Relaxed point defects in Co9Ti4Al3 (P4/mmm)

Each is one defect in a periodic cell, named by the atoms that it adds and removes. Nearby atoms may have rearranged, and its site needn't be the most stable one. Unless it was free, the lattice is the bulk crystal's, which may come from another functional.

One interstitial H atom (Al12Co36HTi16, net moment 34.9 μB), relaxed in r2SCAN with the lattice free:
65
Lattice="8.2236 -0.0052 -0.005 -4.102 -4.102 -11.6274 16.4224 16.4224 23.2447" pbc="T T T"
Co 4.126 -2.056 -7.288
Co 0.014 -2.042 -7.289
Ti -2.042 -2.044 -5.834
Ti 2.071 -2.047 -5.836
Co 2.057 0.011 -4.385
Co 6.187 0.011 -4.392
Ti 4.118 0.023 -2.971
Ti 0.012 0.01 -2.914
Co 2.075 0.01 -1.42
Co 6.158 -0.004 -1.427
Co 4.122 2.023 -1.443
Co 8.236 2.067 -1.425
Co 0.005 0.003 -0.019
Co 4.116 0.014 -0.011
Ti 2.085 2.083 -0.011
Ti 6.157 2.065 -0.015
Co 4.084 4.082 0.034
Co 4.118 2.007 1.419
Co 8.23 2.067 1.385
Co 6.212 4.105 1.405
Co 10.233 4.11 1.414
Al 2.058 2.055 2.907
Al 6.174 2.051 2.903
Ti 4.113 4.11 2.864
Ti 8.223 4.109 2.919
Co 6.163 4.11 4.337
Co 10.286 4.109 4.333
Co 8.224 6.173 4.335
Co 12.336 6.156 4.332
Al 4.113 4.111 5.786
Al 8.225 4.11 5.79
Ti 6.168 6.166 5.788
Ti 10.281 6.165 5.786
Co 8.224 6.181 7.244
Co 12.339 6.152 7.237
Co 10.276 8.22 7.25
Co 14.407 8.216 7.239
Al 6.166 6.163 8.687
Al 10.286 6.153 8.678
Ti 8.215 8.213 8.702
Ti 12.351 8.212 8.651
Co 10.395 8.174 10.159
Co 14.351 8.217 10.179
Co 12.324 10.252 10.196
Co 16.4 10.388 10.154
H 9.022 9.02 10.423
Co 12.342 8.211 11.611
Ti 10.253 10.251 11.611
Ti 14.393 10.252 11.607
Co 12.32 10.253 13.007
Co 16.433 10.306 13.028
Co 14.395 12.325 13.007
Co 18.479 12.312 13.002
Al 10.27 10.267 14.525
Al 14.378 10.269 14.525
Ti 12.325 12.323 14.499
Ti 16.436 12.318 14.541
Co 14.374 12.322 15.962
Co 18.501 12.318 15.958
Al 12.329 12.326 17.418
Al 16.438 12.319 17.412
Co 16.441 14.383 18.858
Co 20.548 14.371 18.872
Al 14.398 14.396 20.283
Al 18.481 14.38 20.301
